Relaxed structures: Im-3m Ta(110) on Pm-3m ThTe(110)

8 cells of Ta(110) on 3 of ThTe(110), with [001] along [1-11]; the film is strained by +1.3% and +1.3% in the plane and −1.4% along its normal. The learned potential PET-MAD placed the film on the substrate, for up to three pairs of terminations. DFT then relaxed up to 6 Å on each side of the interface, with the rest of the substrate held and the rest of the film rigid, and the same atoms of each slab alone.

The interface (Ta40Te15Th15), relaxed in r2SCAN+rVV10:
70
Lattice="3.852 5.4475 0 -7.704 5.4475 0 0 0 35.84" pbc="T T F"
Te -1.936 2.73 6.615
Te 1.916 2.73 6.615
Te -1.936 8.178 6.615
Th -3.866 5.456 6.954
Th -0.014 5.456 6.954
Th 3.838 5.456 6.954
Th -3.857 2.727 9.432
Th -0.005 2.727 9.432
Th -3.857 8.175 9.432
Te -5.784 5.449 9.489
Te -1.932 5.449 9.489
Te 1.92 5.449 9.489
Th 0 0 12.168
Te -1.926 2.724 12.168
Te 1.926 2.724 12.168
Th -3.852 5.447 12.168
Th 0 5.448 12.168
Te -1.926 8.171 12.168
Te -5.79 5.442 14.813
Te -1.927 5.445 14.823
Te 1.937 5.45 14.813
Th 0.006 2.737 14.915
Th -3.853 8.155 14.911
Th 0.001 8.169 14.911
Th 0.055 5.446 17.55
Te -1.943 2.794 17.647
Th -3.914 5.437 17.551
Te -1.911 8.089 17.646
Th -3.856 10.886 17.579
Te 1.922 2.718 17.786
Ta -5.787 4.109 20.174
Ta -2.858 4.131 20.192
Ta 2.826 4.14 20.236
Ta -6.673 6.731 20.235
Ta -0.987 6.743 20.192
Ta 1.939 6.763 20.172
Ta -0.033 4.02 20.288
Ta -3.813 6.851 20.291
Ta 0.003 8.159 22.431
Ta -0.968 2.708 22.462
Ta -4.813 5.432 22.485
Ta -1.923 5.435 22.485
Ta 0.967 5.438 22.484
Ta -5.775 8.159 22.47
Ta -2.879 8.163 22.462
Ta -3.849 10.883 22.491
Ta -2.886 4.073 24.752
Ta 0.003 4.073 24.752
Ta -6.738 6.797 24.752
Ta -3.849 6.797 24.752
Ta -0.96 6.797 24.752
Ta 1.929 6.797 24.752
Ta -4.812 9.521 24.752
Ta -1.923 9.521 24.752
Ta -0.959 2.71 27.091
Ta -4.811 5.434 27.091
Ta -1.922 5.434 27.091
Ta 0.967 5.434 27.091
Ta -5.774 8.158 27.091
Ta -2.885 8.158 27.091
Ta 0.004 8.158 27.091
Ta -3.848 10.882 27.091
Ta -2.885 4.07 29.261
Ta 0.004 4.07 29.261
Ta -6.737 6.794 29.261
Ta -3.848 6.794 29.261
Ta -0.959 6.794 29.261
Ta 1.93 6.794 29.261
Ta -4.811 9.518 29.261
Ta -1.922 9.518 29.261

The strained slab of Im-3m Ta(110) alone (Ta40), relaxed in r2SCAN+rVV10:
40
Lattice="3.852 5.4475 0 -7.704 5.4475 0 0 0 22.4" pbc="T T F"
Ta -2.884 4.061 6.717
Ta 0.006 4.062 6.717
Ta -6.735 6.786 6.717
Ta -3.846 6.786 6.717
Ta -0.957 6.786 6.717
Ta 1.932 6.785 6.717
Ta -4.809 9.509 6.717
Ta -1.92 9.51 6.717
Ta -0.957 2.7 8.912
Ta -4.809 5.424 8.912
Ta -1.92 5.424 8.912
Ta 0.969 5.424 8.912
Ta -5.772 8.148 8.912
Ta -2.883 8.148 8.912
Ta 0.006 8.148 8.912
Ta -3.846 10.871 8.912
Ta -2.883 4.062 11.201
Ta 0.006 4.062 11.201
Ta -6.735 6.786 11.201
Ta -3.846 6.786 11.201
Ta -0.957 6.786 11.201
Ta 1.932 6.786 11.201
Ta -4.809 9.509 11.201
Ta -1.92 9.51 11.201
Ta -0.957 2.699 13.54
Ta -4.809 5.423 13.54
Ta -1.92 5.423 13.54
Ta 0.969 5.423 13.54
Ta -5.772 8.147 13.54
Ta -2.883 8.147 13.54
Ta 0.006 8.147 13.54
Ta -3.846 10.87 13.54
Ta -2.882 4.059 15.71
Ta 0.007 4.059 15.71
Ta -6.734 6.783 15.71
Ta -3.845 6.783 15.71
Ta -0.956 6.783 15.71
Ta 1.933 6.783 15.71
Ta -4.808 9.507 15.71
Ta -1.919 9.507 15.71
